Relaxed structures from a DFT study of Nb on Os's site at the I2 stacking fault on (0001) in Os (P63/mmc)

They can include metastable forms and reference structures, such as a clean host or a free molecule. Learned potentials proposed many of the starting structures, and made any amorphous part.

A guest at one site (NbOs143), relaxed in r2SCAN:
144
Lattice="8.2144 -4.7426 0 0 9.4852 0 -1.3691 -0.7904 25.9871" pbc="T T T"
Os 6.845 -3.952 2.111
Os 2.737 -1.582 2.11
Os 5.476 -1.582 2.111
Os 1.368 0.79 2.12
Os 4.106 0.791 2.111
Os 6.844 0.79 2.113
Os -0.001 3.161 2.11
Os 2.738 3.161 2.111
Os 5.475 3.161 2.11
Os 1.368 5.533 2.111
Os 4.106 5.532 2.113
Os 0 7.904 2.111
Os 4.107 -2.373 4.27
Os 6.844 -2.371 4.275
Os 0 0 4.27
Os 2.737 -0.001 4.27
Os 5.477 -0.001 4.269
Os 1.368 2.371 4.27
Os 4.107 2.371 4.275
Os 6.843 2.369 4.269
Os -0.001 4.744 4.27
Os 2.738 4.744 4.269
Os 5.473 4.741 4.269
Os 1.369 7.113 4.275
Os 6.843 -3.947 6.429
Os 2.735 -1.586 6.43
Os 5.478 -1.582 6.443
Os 1.37 0.791 6.447
Os 4.11 0.796 6.431
Os 6.846 0.79 6.438
Os -0.006 3.161 6.43
Os 2.744 3.162 6.431
Os 5.474 3.161 6.443
Os 1.369 5.535 6.443
Os 4.107 5.534 6.438
Os 0.004 7.899 6.429
Os 4.108 -2.371 8.576
Os 6.856 -2.376 8.59
Os -0.007 -0.004 8.564
Os 2.748 -0.005 8.567
Os 5.478 0.001 8.575
Os 1.37 2.382 8.567
Os 4.099 2.367 8.589
Os 6.847 2.372 8.575
Os 0.001 4.744 8.576
Os 2.74 4.743 8.575
Os 5.478 4.743 8.575
Os 1.37 7.125 8.59
Os 6.798 -3.963 10.748
Os 2.766 -1.616 10.749
Os 5.468 -1.579 10.742
Os 4.148 0.778 10.749
Os 6.839 0.788 10.741
Os -0.017 3.203 10.749
Os 2.748 3.203 10.749
Os 5.478 3.163 10.742
Os 1.366 5.525 10.742
Os 4.102 5.529 10.741
Os -0.033 7.869 10.748
Nb 1.363 0.787 10.778
Os 5.502 -3.148 13.006
Os 1.376 -0.828 13.032
Os 4.098 -0.783 12.995
Os 6.85 -0.81 13.004
Os -0.029 1.606 13.032
Os 2.773 1.601 13.03
Os 5.459 1.595 13.004
Os 1.371 3.94 12.995
Os 4.111 3.931 13.004
Os 6.86 3.961 12.998
Os 0.025 6.339 13.006
Os 2.723 6.337 13.004
Os 4.105 -2.373 15.166
Os 6.839 -2.369 15.175
Os -0.001 -0.001 15.169
Os 2.738 -0.001 15.17
Os 5.476 0.001 15.166
Os 1.368 2.371 15.17
Os 4.11 2.373 15.175
Os 6.846 2.37 15.166
Os -0.003 4.742 15.166
Os 2.739 4.741 15.166
Os 5.475 4.744 15.166
Os 1.368 7.107 15.175
Os 5.474 -3.162 17.307
Os 1.368 -0.79 17.31
Os 4.108 -0.79 17.301
Os 6.844 -0.789 17.306
Os 0 1.58 17.31
Os 2.737 1.58 17.312
Os 5.478 1.58 17.306
Os 1.369 3.952 17.301
Os 4.108 3.954 17.306
Os 6.846 3.953 17.301
Os -0.001 6.322 17.307
Os 2.739 6.321 17.306
Os 4.108 -2.37 19.475
Os 6.845 -2.371 19.473
Os -0.001 0 19.476
Os 2.74 0 19.475
Os 5.476 0 19.476
Os 1.37 2.373 19.475
Os 4.108 2.372 19.472
Os 6.847 2.373 19.475
Os 0.001 4.743 19.475
Os 2.738 4.743 19.476
Os 5.478 4.743 19.475
Os 1.369 7.114 19.473
Os 5.477 -3.161 21.634
Os 1.37 -0.79 21.633
Os 4.108 -0.79 21.631
Os 6.846 -0.79 21.632
Os 0.001 1.581 21.633
Os 2.739 1.581 21.634
Os 5.477 1.581 21.632
Os 1.37 3.953 21.631
Os 4.108 3.953 21.632
Os 6.846 3.953 21.633
Os 0.001 6.324 21.634
Os 2.739 6.323 21.632
Os 4.107 -2.371 23.786
Os 6.845 -2.371 23.784
Os 0 0 23.787
Os 2.739 0 23.786
Os 5.476 0 23.788
Os 1.37 2.372 23.786
Os 4.107 2.371 23.785
Os 6.846 2.371 23.786
Os 0 4.743 23.786
Os 2.738 4.742 23.788
Os 5.476 4.743 23.786
Os 1.369 7.114 23.784
Os 5.477 -3.162 25.946
Os 1.368 -0.79 25.944
Os 4.107 -0.79 25.945
Os 6.845 -0.791 25.945
Os 0 1.58 25.944
Os 2.737 1.58 25.947
Os 5.477 1.581 25.945
Os 1.369 3.952 25.945
Os 4.107 3.953 25.945
Os 6.846 3.953 25.943
Os 0 6.324 25.946
Os 2.738 6.323 25.945

A guest at one site (NbOs143), relaxed in r2SCAN:
144
Lattice="8.2144 -4.7426 0 0 9.4852 0 -1.3691 -0.7904 25.9871" pbc="T T T"
Os 6.845 -3.953 2.113
Os 2.736 -1.581 2.112
Os 5.475 -1.581 2.109
Os 1.368 0.79 2.113
Os 4.107 0.791 2.109
Os 6.845 0.789 2.108
Os -0.001 3.16 2.112
Os 2.738 3.161 2.109
Os 5.476 3.162 2.112
Os 1.368 5.532 2.109
Os 4.106 5.533 2.108
Os -0.001 7.904 2.113
Os 4.105 -2.371 4.272
Os 6.849 -2.363 4.261
Os -0.001 -0.001 4.285
Os 2.743 -0.008 4.262
Os 5.476 0 4.269
Os 1.364 2.38 4.262
Os 4.108 2.372 4.272
Os 6.835 2.369 4.262
Os -0.001 4.74 4.272
Os 2.737 4.742 4.269
Os 5.469 4.734 4.262
Os 1.378 7.112 4.261
Os 6.833 -3.944 6.42
Os 2.731 -1.577 6.444
Os 5.474 -1.581 6.439
Os 1.382 0.798 6.419
Os 4.107 0.793 6.439
Os 6.847 0.789 6.439
Os 0 3.154 6.444
Os 2.74 3.161 6.439
Os 5.484 3.166 6.445
Os 1.368 5.532 6.439
Os 4.107 5.535 6.439
Os 0.001 7.89 6.42
Os 4.107 -2.37 8.582
Os 6.842 -2.35 8.585
Nb 0 0 8.607
Os 2.759 -0.007 8.586
Os 5.477 0.001 8.586
Os 1.374 2.393 8.586
Os 4.109 2.372 8.581
Os 6.831 2.358 8.585
Os 0.002 4.742 8.582
Os 2.739 4.743 8.586
Os 5.458 4.737 8.585
Os 1.386 7.1 8.585
Os 2.722 -1.579 10.742
Os 5.467 -1.594 10.749
Os 4.096 0.801 10.749
Os 6.856 0.788 10.749
Os -0.007 3.147 10.742
Os 2.742 3.146 10.749
Os 5.482 3.165 10.742
Os 1.353 5.532 10.749
Os 4.11 5.543 10.749
Os 6.803 -3.931 10.789
Os 1.405 0.811 10.792
Os -0.003 7.857 10.789
Os 5.473 -3.156 13.004
Os 1.364 -0.783 13.002
Os 4.12 -0.782 13.011
Os 6.841 -0.784 13.009
Os 0.004 1.572 13.002
Os 2.744 1.584 13.002
Os 5.483 1.574 13.01
Os 1.382 3.959 13.011
Os 4.105 3.961 13.01
Os 6.858 3.959 13.004
Os 0.003 6.317 13.004
Os 2.742 6.316 13.009
Os 4.104 -2.37 15.165
Os 6.843 -2.372 15.169
Os -0.001 0 15.167
Os 2.738 -0.001 15.169
Os 5.475 -0.001 15.164
Os 1.368 2.371 15.169
Os 4.108 2.372 15.166
Os 6.845 2.37 15.169
Os -0.001 4.739 15.165
Os 2.737 4.742 15.164
Os 5.475 4.743 15.169
Os 1.367 7.112 15.169
Os 5.476 -3.161 17.304
Os 1.369 -0.792 17.306
Os 4.107 -0.789 17.308
Os 6.844 -0.791 17.307
Os -0.001 1.582 17.306
Os 2.738 1.581 17.303
Os 5.477 1.58 17.306
Os 1.37 3.952 17.308
Os 4.107 3.953 17.306
Os 6.844 3.952 17.305
Os 0 6.323 17.304
Os 2.737 6.323 17.307
Os 4.108 -2.37 19.472
Os 6.846 -2.372 19.474
Os 0.001 0 19.472
Os 2.739 0.001 19.472
Os 5.477 0 19.47
Os 1.37 2.371 19.472
Os 4.109 2.372 19.473
Os 6.847 2.372 19.474
Os 0.001 4.743 19.472
Os 2.739 4.743 19.47
Os 5.478 4.744 19.474
Os 1.369 7.115 19.474
Os 5.477 -3.16 21.63
Os 1.37 -0.791 21.63
Os 4.108 -0.79 21.631
Os 6.846 -0.79 21.63
Os 0.001 1.582 21.63
Os 2.74 1.582 21.629
Os 5.477 1.581 21.63
Os 1.37 3.953 21.631
Os 4.108 3.952 21.63
Os 6.846 3.952 21.633
Os 0.002 6.323 21.63
Os 2.738 6.324 21.63
Os 4.107 -2.371 23.784
Os 6.845 -2.372 23.786
Os 0 0 23.783
Os 2.738 0.001 23.784
Os 5.477 0 23.783
Os 1.37 2.371 23.784
Os 4.108 2.372 23.786
Os 6.846 2.372 23.783
Os 0 4.742 23.784
Os 2.738 4.743 23.783
Os 5.477 4.743 23.783
Os 1.368 7.114 23.786
Os 5.477 -3.161 25.942
Os 1.368 -0.792 25.942
Os 4.107 -0.79 25.944
Os 6.845 -0.791 25.942
Os -0.001 1.581 25.942
Os 2.738 1.581 25.942
Os 5.476 1.582 25.942
Os 1.369 3.952 25.944
Os 4.108 3.951 25.942
Os 0.001 6.324 25.942
Os 2.738 6.324 25.942
Os 6.845 3.952 25.95

A guest at one site (NbOs143), relaxed in r2SCAN:
144
Lattice="8.2144 -4.7426 0 0 9.4852 0 -1.3691 -0.7904 25.9871" pbc="T T T"
Os 6.839 -3.945 2.103
Os 2.734 -1.589 2.102
Os 5.476 -1.582 2.109
Os 1.369 0.79 2.124
Os 4.112 0.797 2.102
Os 6.844 0.79 2.109
Os -0.01 3.162 2.102
Os 2.746 3.162 2.102
Os 5.475 3.161 2.109
Os 1.368 5.534 2.109
Os 4.106 5.532 2.109
Os 0.003 7.896 2.103
Os -0.017 -0.01 4.247
Os 2.753 -0.01 4.248
Os 1.368 2.39 4.248
Os 4.109 -2.369 4.269
Os 6.849 -2.374 4.277
Os 5.474 -0.004 4.269
Os 4.102 2.368 4.276
Os 6.842 2.374 4.269
Os 0.002 4.743 4.269
Os 2.734 4.742 4.269
Os 5.477 4.738 4.269
Os 1.369 7.119 4.277
Os 6.823 -3.945 6.444
Os 2.744 -1.605 6.445
Os 5.477 -1.581 6.445
Nb 1.37 0.791 6.448
Os 4.13 0.798 6.445
Os 6.846 0.791 6.447
Os -0.018 3.179 6.445
Os 2.756 3.178 6.445
Os 5.476 3.162 6.446
Os 1.369 5.534 6.445
Os 4.108 5.533 6.447
Os -0.005 7.882 6.444
Os 4.111 -2.37 8.591
Os 6.853 -2.374 8.585
Os -0.014 -0.008 8.61
Os 2.754 -0.008 8.609
Os 5.477 -0.002 8.592
Os 1.37 2.389 8.609
Os 4.102 2.368 8.585
Os 6.844 2.374 8.591
Os 0.003 4.745 8.591
Os 2.737 4.745 8.592
Os 5.478 4.74 8.591
Os 1.37 7.122 8.585
Os 5.473 -1.583 10.748
Os 1.365 0.788 10.726
Os 5.472 3.159 10.75
Os 1.365 5.531 10.748
Os 6.833 -3.951 10.765
Os 2.736 -1.592 10.765
Os 4.113 0.791 10.765
Os 6.841 0.788 10.753
Os -0.011 3.165 10.765
Os 2.741 3.166 10.765
Os 4.102 5.53 10.753
Os -0.005 7.893 10.765
Os 5.482 -3.16 13.006
Os 1.373 -0.792 13.009
Os 4.109 -0.787 13.003
Os 6.852 -0.788 13.004
Os 0.001 1.585 13.009
Os 2.745 1.585 13.009
Os 5.478 1.581 13.004
Os 1.373 3.952 13.003
Os 4.108 3.953 13.004
Os 6.853 3.957 13.004
Os 0.004 6.328 13.006
Os 2.743 6.328 13.004
Os 4.106 -2.372 15.166
Os 6.844 -2.372 15.166
Os -0.001 0 15.166
Os 2.736 0 15.165
Os 5.476 -0.001 15.167
Os 1.368 2.37 15.165
Os 4.106 2.371 15.165
Os 6.844 2.37 15.166
Os -0.001 4.742 15.166
Os 2.737 4.742 15.167
Os 5.475 4.742 15.166
Os 1.368 7.113 15.166
Os 5.476 -3.162 17.304
Os 1.369 -0.791 17.304
Os 4.107 -0.791 17.304
Os 6.844 -0.79 17.304
Os -0.001 1.581 17.304
Os 2.737 1.58 17.305
Os 5.476 1.58 17.304
Os 1.369 3.952 17.304
Os 4.107 3.953 17.304
Os 6.845 3.952 17.304
Os -0.001 6.323 17.304
Os 2.738 6.322 17.304
Os 4.108 -2.371 19.47
Os 6.846 -2.371 19.47
Os 0.001 0 19.473
Os 2.739 0.001 19.47
Os 5.477 0 19.471
Os 1.37 2.371 19.47
Os 4.108 2.372 19.469
Os 6.847 2.372 19.471
Os 0.001 4.743 19.47
Os 2.739 4.743 19.471
Os 5.478 4.744 19.471
Os 1.37 7.114 19.47
Os 5.477 -3.161 21.629
Os 1.37 -0.79 21.628
Os 4.108 -0.79 21.628
Os 6.846 -0.79 21.628
Os 0.001 1.581 21.628
Os 2.739 1.582 21.629
Os 5.477 1.581 21.628
Os 1.37 3.953 21.628
Os 4.108 3.953 21.628
Os 6.846 3.953 21.628
Os 0.001 6.323 21.629
Os 2.739 6.324 21.628
Os 4.107 -2.371 23.782
Os 6.845 -2.372 23.781
Os 0.001 0 23.787
Os 2.738 0.001 23.781
Os 5.477 0 23.783
Os 1.37 2.37 23.781
Os 4.107 2.371 23.781
Os 6.847 2.371 23.781
Os 0 4.743 23.782
Os 2.739 4.743 23.783
Os 5.477 4.744 23.781
Os 1.368 7.114 23.781
Os 5.476 -3.162 25.943
Os 1.369 -0.791 25.943
Os 4.108 -0.791 25.941
Os 6.845 -0.789 25.94
Os 0 1.581 25.943
Os 2.738 1.581 25.943
Os 5.475 1.581 25.94
Os 1.369 3.953 25.941
Os 4.107 3.952 25.94
Os 6.845 3.952 25.943
Os 0 6.323 25.943
Os 2.739 6.323 25.94

A guest at one site (NbOs143), relaxed in r2SCAN:
144
Lattice="8.2144 -4.7426 0 0 9.4852 0 -1.3691 -0.7904 25.9871" pbc="T T T"
Os 6.822 -3.946 2.116
Os 2.743 -1.605 2.116
Os 5.475 -1.582 2.115
Nb 1.369 0.79 2.118
Os 4.129 0.796 2.116
Os 6.844 0.79 2.115
Os -0.019 3.178 2.116
Os 2.754 3.178 2.116
Os 5.476 3.161 2.115
Os 1.368 5.532 2.115
Os 4.106 5.532 2.115
Os -0.006 7.881 2.116
Os 4.108 -2.37 4.283
Os 6.85 -2.375 4.275
Os -0.017 -0.01 4.305
Os 2.752 -0.01 4.303
Os 5.474 -0.003 4.283
Os 1.367 2.388 4.303
Os 4.101 2.368 4.274
Os 6.842 2.373 4.283
Os 0.001 4.743 4.283
Os 2.734 4.743 4.283
Os 5.476 4.739 4.283
Os 1.368 7.12 4.275
Os 5.477 -1.582 6.449
Os 1.369 0.791 6.437
Os 1.369 5.535 6.449
Os 6.841 -3.944 6.458
Os 2.734 -1.588 6.459
Os 4.112 0.798 6.458
Os 6.845 0.79 6.452
Os -0.009 3.162 6.459
Os 2.747 3.162 6.458
Os 5.475 3.161 6.45
Os 4.107 5.533 6.452
Os 0.004 7.897 6.458
Os 4.109 -2.371 8.591
Os 6.847 -2.371 8.59
Os 0.001 0.001 8.589
Os 2.739 0.001 8.59
Os 5.478 0 8.592
Os 1.37 2.371 8.59
Os 4.108 2.372 8.591
Os 6.845 2.372 8.591
Os 0.001 4.744 8.591
Os 2.739 4.744 8.592
Os 5.477 4.742 8.591
Os 1.37 7.115 8.59
Os 1.364 0.787 10.739
Os 6.84 0.787 10.748
Os 4.102 5.53 10.748
Os 6.842 -3.957 10.753
Os 2.736 -1.583 10.754
Os 5.469 -1.58 10.752
Os 4.104 0.785 10.753
Os -0.003 3.161 10.754
Os 2.732 3.162 10.753
Os 5.475 3.161 10.754
Os 1.366 5.526 10.752
Os -0.006 7.904 10.753
Os 5.484 -3.157 13.004
Os 1.376 -0.792 13.004
Os 4.111 -0.79 12.999
Os 6.851 -0.791 13.002
Os 0.002 1.588 13.004
Os 2.744 1.584 13.004
Os 5.478 1.587 13.001
Os 1.371 3.955 12.999
Os 4.113 3.951 13.001
Os 6.848 3.954 13
Os 0.007 6.328 13.004
Os 2.74 6.329 13.002
Os 4.106 -2.372 15.161
Os 6.844 -2.372 15.161
Os 0 0 15.163
Os 2.737 0 15.162
Os 5.475 0 15.162
Os 1.369 2.37 15.162
Os 4.106 2.371 15.161
Os 6.845 2.37 15.161
Os -0.001 4.742 15.161
Os 2.737 4.742 15.162
Os 5.475 4.743 15.161
Os 1.368 7.113 15.161
Os 5.476 -3.162 17.301
Os 1.368 -0.79 17.3
Os 4.107 -0.79 17.299
Os 6.845 -0.79 17.3
Os 0 1.58 17.3
Os 2.738 1.581 17.302
Os 5.477 1.58 17.3
Os 1.369 3.952 17.299
Os 4.107 3.953 17.3
Os 6.846 3.952 17.298
Os 0 6.324 17.301
Os 2.738 6.323 17.3
Os 4.108 -2.371 19.465
Os 6.845 -2.372 19.465
Os 0.001 0.001 19.474
Os 2.739 0.002 19.466
Os 5.477 0.001 19.468
Os 1.371 2.371 19.466
Os 4.108 2.372 19.464
Os 6.848 2.372 19.466
Os 0.001 4.743 19.465
Os 2.739 4.743 19.468
Os 5.478 4.745 19.466
Os 1.369 7.114 19.465
Os 5.477 -3.161 21.627
Os 1.37 -0.79 21.627
Os 4.109 -0.79 21.623
Os 6.846 -0.789 21.624
Os 0.001 1.582 21.627
Os 2.74 1.582 21.626
Os 5.476 1.581 21.623
Os 1.37 3.954 21.623
Os 4.107 3.952 21.623
Os 6.846 3.953 21.627
Os 0.001 6.323 21.627
Os 2.74 6.323 21.624
Os 4.108 -2.372 23.781
Os 6.836 -2.371 23.772
Os 0.001 0 23.793
Os 2.743 0.008 23.773
Os 5.476 0 23.781
Os 1.379 2.371 23.773
Os 4.106 2.371 23.781
Os 6.85 2.363 23.773
Os 0 4.744 23.781
Os 2.738 4.743 23.781
Os 5.472 4.751 23.773
Os 1.364 7.106 23.772
Os 2.74 -3.16 25.94
Os 5.482 -3.165 25.948
Os 1.384 -0.8 25.92
Os 4.106 -0.793 25.94
Os -0.001 1.599 25.92
Os 2.732 1.577 25.949
Os 5.474 1.583 25.94
Os 4.108 3.949 25.94
Os 6.83 3.943 25.919
Os -1.367 3.953 25.94
Os 1.366 3.953 25.94
Os 0 6.33 25.948

A guest at one site (NbOs143), relaxed in r2SCAN:
144
Lattice="8.2144 -4.7426 0 0 9.4852 0 -1.3691 -0.7904 25.9871" pbc="T T T"
Os 6.829 -3.943 2.143
Os 2.732 -1.579 2.114
Os 5.473 -1.583 2.123
Os 1.384 0.799 2.144
Os 4.105 0.794 2.123
Os 6.848 0.789 2.123
Os -0.001 3.156 2.114
Os 2.74 3.159 2.123
Os 5.48 3.164 2.114
Os 1.366 5.532 2.123
Os 4.107 5.536 2.123
Os 0 7.885 2.143
Os 4.105 -2.371 4.281
Os 6.849 -2.363 4.29
Os -0.001 -0.001 4.266
Os 2.743 -0.009 4.29
Os 5.475 0 4.282
Os 1.364 2.38 4.29
Os 4.107 2.371 4.281
Os 6.835 2.37 4.29
Os -0.001 4.741 4.281
Os 2.737 4.742 4.282
Os 5.47 4.734 4.29
Os 1.378 7.113 4.29
Os 6.846 -3.952 6.449
Os 2.738 -1.581 6.449
Os 1.369 0.79 6.449
Os 0 3.162 6.449
Os 5.477 3.162 6.449
Os 0.001 7.904 6.449
Os 5.476 -1.58 6.451
Os 4.109 0.791 6.451
Os 6.845 0.79 6.451
Os 2.739 3.163 6.451
Os 1.37 5.532 6.451
Os 4.106 5.533 6.451
Os 4.108 -2.371 8.59
Os 6.847 -2.37 8.59
Os 0.001 0 8.584
Os 2.739 -0.001 8.59
Os 5.477 0.001 8.588
Os 1.369 2.372 8.59
Os 4.109 2.372 8.59
Os 6.845 2.373 8.589
Os 0.001 4.743 8.59
Os 2.739 4.743 8.588
Os 5.477 4.742 8.589
Os 1.371 7.115 8.59
Os 6.839 -3.952 10.749
Os 2.732 -1.583 10.747
Os 5.472 -1.584 10.748
Os 4.102 0.789 10.748
Os 6.842 0.788 10.749
Os -0.005 3.158 10.747
Os 2.735 3.158 10.748
Os 5.472 3.159 10.748
Os 1.364 5.531 10.748
Os 4.104 5.531 10.749
Os -0.003 7.898 10.749
Os 1.366 0.789 10.75
Os 5.48 -3.158 12.999
Os 1.372 -0.788 12.999
Os 4.112 -0.787 13.001
Os 6.849 -0.786 13
Os 0.004 1.583 12.999
Os 2.741 1.583 12.998
Os 5.481 1.582 13
Os 1.374 3.955 13.001
Os 4.11 3.955 13
Os 6.851 3.955 13.005
Os 0.005 6.325 12.999
Os 2.744 6.324 13
Os 4.106 -2.372 15.159
Os 6.844 -2.372 15.16
Os -0.002 -0.001 15.16
Os 2.737 0 15.16
Os 5.475 -0.001 15.159
Os 1.368 2.37 15.16
Os 4.106 2.371 15.16
Os 6.844 2.371 15.159
Os -0.001 4.741 15.159
Os 2.737 4.742 15.159
Os 5.476 4.742 15.159
Os 1.368 7.113 15.16
Os 5.476 -3.161 17.297
Os 1.368 -0.792 17.297
Os 4.107 -0.79 17.299
Os 6.845 -0.791 17.297
Os -0.001 1.581 17.297
Os 2.738 1.581 17.297
Os 5.475 1.581 17.297
Os 1.369 3.952 17.299
Os 4.107 3.951 17.297
Os 6.845 3.952 17.304
Os 0 6.323 17.297
Os 2.737 6.323 17.297
Os 4.107 -2.37 19.464
Os 6.846 -2.372 19.467
Os 0.001 0.001 19.467
Os 2.74 0.001 19.463
Os 5.477 0 19.464
Os 1.371 2.372 19.463
Os 4.109 2.372 19.466
Os 6.846 2.371 19.467
Os 0.001 4.742 19.464
Os 2.739 4.744 19.464
Os 5.477 4.743 19.467
Os 1.369 7.115 19.467
Os 5.481 -3.153 21.617
Os 1.376 -0.797 21.617
Os 4.108 -0.79 21.623
Os 6.846 -0.791 21.626
Os -0.002 1.59 21.617
Os 2.74 1.582 21.626
Os 5.468 1.58 21.618
Os 4.102 3.946 21.618
Os 1.37 3.953 21.623
Os 6.846 3.952 21.638
Os 0.01 6.323 21.617
Os 2.738 6.325 21.626
Os 4.106 -2.373 23.78
Os 6.845 -2.378 23.787
Os 0.015 0.009 23.758
Os 2.737 0.003 23.78
Os 5.479 -0.001 23.779
Os 1.371 2.369 23.78
Os 4.113 2.375 23.787
Os 6.846 2.354 23.759
Os -0.002 4.742 23.78
Os 2.739 4.745 23.779
Os 5.462 4.752 23.759
Os 1.364 7.117 23.787
Os 5.471 -3.137 25.947
Os 1.391 -0.798 25.947
Os 4.107 -0.79 25.947
Os 6.846 -0.79 25.947
Os 0.005 1.604 25.947
Os 2.738 1.581 25.947
Os 5.459 1.565 25.947
Os 4.085 3.945 25.947
Os 1.369 3.952 25.947
Os 0.018 6.307 25.947
Os 2.739 6.324 25.947
Nb 6.844 3.951 25.951
